Relaxed structures from a DFT study of the 180° domain wall on (11-20) in wurtzite Al0.750Ga0.250N

They can include metastable forms and reference structures, such as a clean host or a free molecule. Learned potentials proposed many of the starting structures, and made any amorphous part.

The alloy with the wall at one place (90 Al, 30 Ga and 120 N atoms), relaxed in r2SCAN+rVV10:
240
Lattice="10.0605 0 0 0 10.8102 0 -0.0018 2.7035 23.4875" pbc="T T T"
N 2.789 2.982 0.812
Ga 4.778 3.009 0.838
N 7.869 2.983 0.828
Al 9.796 3.004 0.835
Al 7.291 4.749 0.833
N 0.318 4.768 0.818
Al 2.236 4.753 0.836
N 5.376 4.816 0.834
N 2.836 8.386 0.818
Al 4.745 8.389 0.824
N 7.934 8.382 0.85
Al 9.835 8.388 0.826
N 0.356 10.148 0.8
Al 2.264 10.16 0.82
N 5.316 10.15 0.845
Ga 7.3 10.164 0.833
N 0.366 7.443 2.336
Al 2.254 7.467 2.349
N 2.842 0.287 2.35
Al 4.737 0.275 2.356
N 7.876 0.325 2.376
Ga 9.809 0.286 2.361
N 5.381 2.043 2.396
N 0.355 2.127 2.373
Al 2.242 2.078 2.357
Al 7.275 2.094 2.368
N 7.909 5.629 2.368
N 2.845 5.667 2.368
Al 4.74 5.674 2.359
Al 9.799 5.667 2.359
Ga 7.251 7.449 2.372
N 5.304 7.47 2.359
N 2.855 2.972 3.917
Al 4.761 2.968 3.922
N 7.888 2.972 3.931
Al 9.792 2.981 3.936
N 5.387 4.745 3.868
N 0.33 4.776 3.928
Al 2.232 4.759 3.915
Al 7.287 4.763 3.926
N 2.85 8.393 3.891
Al 4.745 8.383 3.916
Ga 9.794 8.377 3.925
Al 2.266 10.192 3.917
N 5.296 10.185 3.918
Ga 7.247 10.194 3.943
N 7.856 8.364 3.963
N 0.376 10.205 3.969
N 5.389 7.489 5.441
N 0.344 2.081 5.487
Al 2.249 2.086 5.479
N 5.369 2.081 5.475
Al 7.278 2.088 5.486
N 2.814 5.619 5.484
Ga 4.762 5.658 5.464
N 7.875 5.667 5.482
Al 9.78 5.656 5.489
N 0.284 7.448 5.532
Ga 2.225 7.466 5.481
Al 7.283 7.464 5.504
N 2.866 11.112 5.455
Al 4.759 11.102 5.474
N 7.896 11.118 5.517
Al 9.79 11.1 5.492
N 2.85 2.971 7.048
Al 4.76 2.969 7.028
N 7.894 2.979 7.033
Al 9.792 2.971 7.043
N 5.401 4.737 7.039
N 0.323 4.766 7.049
Al 7.297 4.77 7.045
Ga 4.771 8.387 7.043
N 0.268 10.18 7.045
Ga 2.217 10.193 7.039
N 5.401 10.214 7.002
Al 7.296 10.188 7.043
Al 2.224 4.759 7.051
N 2.831 8.359 7.086
N 7.867 8.381 7.053
Al 9.767 8.377 7.062
N 0.327 2.074 8.599
Al 2.223 2.087 8.602
N 5.401 2.101 8.564
Al 7.296 2.088 8.587
N 2.791 5.67 8.608
Ga 4.751 5.677 8.602
N 7.889 5.679 8.595
Al 9.791 5.677 8.603
N 0.324 7.477 8.609
Al 2.221 7.472 8.624
N 5.4 7.502 8.647
Al 7.294 7.472 8.608
N 2.806 11.111 8.641
Ga 4.754 11.091 8.602
N 7.892 11.108 8.576
Al 9.789 11.087 8.61
N 7.906 3.001 10.119
N 2.781 2.982 10.168
Ga 4.737 2.976 10.153
Al 9.8 2.977 10.158
N 0.313 4.781 10.166
Al 2.209 4.778 10.168
N 5.414 4.781 10.178
Al 7.307 4.786 10.158
N 7.908 8.331 10.165
N 2.84 8.372 10.169
Al 4.745 8.38 10.174
Al 9.801 8.375 10.167
N 0.335 10.175 10.154
Al 2.235 10.174 10.169
N 5.325 10.165 10.205
Ga 7.274 10.168 10.156
N 5.345 2.019 11.722
N 0.326 2.074 11.724
Al 2.22 2.066 11.732
Ga 7.283 2.086 11.715
N 2.795 5.677 11.725
Ga 4.743 5.699 11.739
N 7.886 5.68 11.729
Al 9.785 5.682 11.731
N 0.342 7.467 11.716
Al 2.231 7.476 11.73
N 5.384 7.529 11.731
Al 7.278 7.466 11.719
N 2.832 11.086 11.719
Al 4.724 11.067 11.744
N 7.942 11.089 11.719
Al 9.819 11.082 11.715
N 7.912 8.363 13.227
Al 9.822 8.384 13.248
N 0.348 10.142 13.217
Al 2.256 10.151 13.249
N 2.781 2.978 13.268
Ga 4.769 2.995 13.265
N 7.881 3.011 13.292
Al 9.794 3.004 13.256
Al 2.227 4.749 13.26
N 0.313 4.773 13.264
N 5.383 4.785 13.294
Al 7.291 4.765 13.262
N 2.837 8.381 13.256
Al 4.755 8.408 13.263
N 5.307 10.182 13.286
Ga 7.301 10.161 13.263
Al 2.931 2.061 14.91
Al 7.965 2.074 14.923
N 9.874 2.107 14.913
N 7.371 5.649 14.927
Al 0.434 5.691 14.912
N 2.352 5.672 14.899
Al 5.456 5.694 14.929
Al 2.929 7.44 14.895
N 4.848 7.442 14.872
Ga 7.982 7.446 14.925
N 9.965 7.47 14.893
Ga 0.404 11.104 14.907
N 2.378 11.106 14.861
Al 5.455 11.116 14.912
N 7.37 11.122 14.949
N 4.844 2.055 14.959
Al 0.425 2.99 16.443
N 2.312 3.004 16.408
Al 5.475 2.996 16.442
Al 2.947 4.778 16.436
N 9.883 4.783 16.444
N 2.33 8.327 16.439
Al 0.442 8.366 16.447
Ga 5.47 8.365 16.442
Ga 2.945 10.165 16.438
N 4.875 10.192 16.423
Al 7.994 10.188 16.447
N 7.372 2.992 16.454
N 4.849 4.775 16.45
Al 7.986 4.774 16.455
N 7.413 8.401 16.494
N 9.883 10.149 16.483
Ga 2.944 2.091 18.008
N 4.892 2.135 18.006
Al 7.987 2.097 18.007
N 9.892 2.08 18.001
Al 0.435 5.669 18.004
N 2.339 5.659 18.008
Al 5.462 5.66 18.009
N 7.369 5.677 18.007
N 4.82 7.427 18.012
Al 2.929 7.458 18.006
Al 8.004 7.459 18.017
N 9.903 7.467 18.011
Al 0.426 11.091 18.011
N 2.314 11.071 18.034
Ga 5.479 11.101 18.016
N 7.424 11.113 17.979
N 9.86 4.755 19.527
N 2.332 8.39 19.535
Al 0.42 2.973 19.563
N 2.315 3.001 19.604
Al 5.473 2.986 19.57
N 7.378 2.979 19.567
Al 2.957 4.772 19.561
N 4.868 4.778 19.571
Al 7.966 4.776 19.563
N 7.421 8.338 19.571
Al 0.437 8.379 19.563
Ga 5.473 8.372 19.569
Al 2.929 10.181 19.572
N 4.825 10.195 19.597
Ga 8.009 10.185 19.569
N 9.954 10.188 19.579
N 2.365 5.64 21.123
Ga 0.43 5.673 21.128
Al 5.482 5.676 21.125
N 7.383 5.673 21.131
Ga 2.961 7.476 21.139
Al 7.99 7.462 21.141
N 9.881 7.517 21.133
Al 0.46 11.093 21.137
N 2.349 11.089 21.131
Al 5.443 11.088 21.137
N 7.332 11.134 21.123
Al 2.934 12.884 21.128
N 4.822 12.86 21.073
Al 7.991 12.895 21.12
N 9.889 12.878 21.123
N 4.898 7.455 21.177
Ga 5.423 2.987 22.642
N 7.404 3.001 22.635
N 4.834 4.789 22.629
Ga 7.974 10.157 22.648
Al 0.429 2.985 22.66
N 2.351 2.98 22.663
Al 2.929 4.749 22.668
N 9.883 4.741 22.707
Al 7.973 4.761 22.671
Al 0.433 8.408 22.669
N 2.342 8.41 22.706
Al 5.466 8.415 22.674
N 7.378 8.35 22.666
Al 2.934 10.167 22.663
N 4.86 10.174 22.666
N 9.958 10.183 22.667
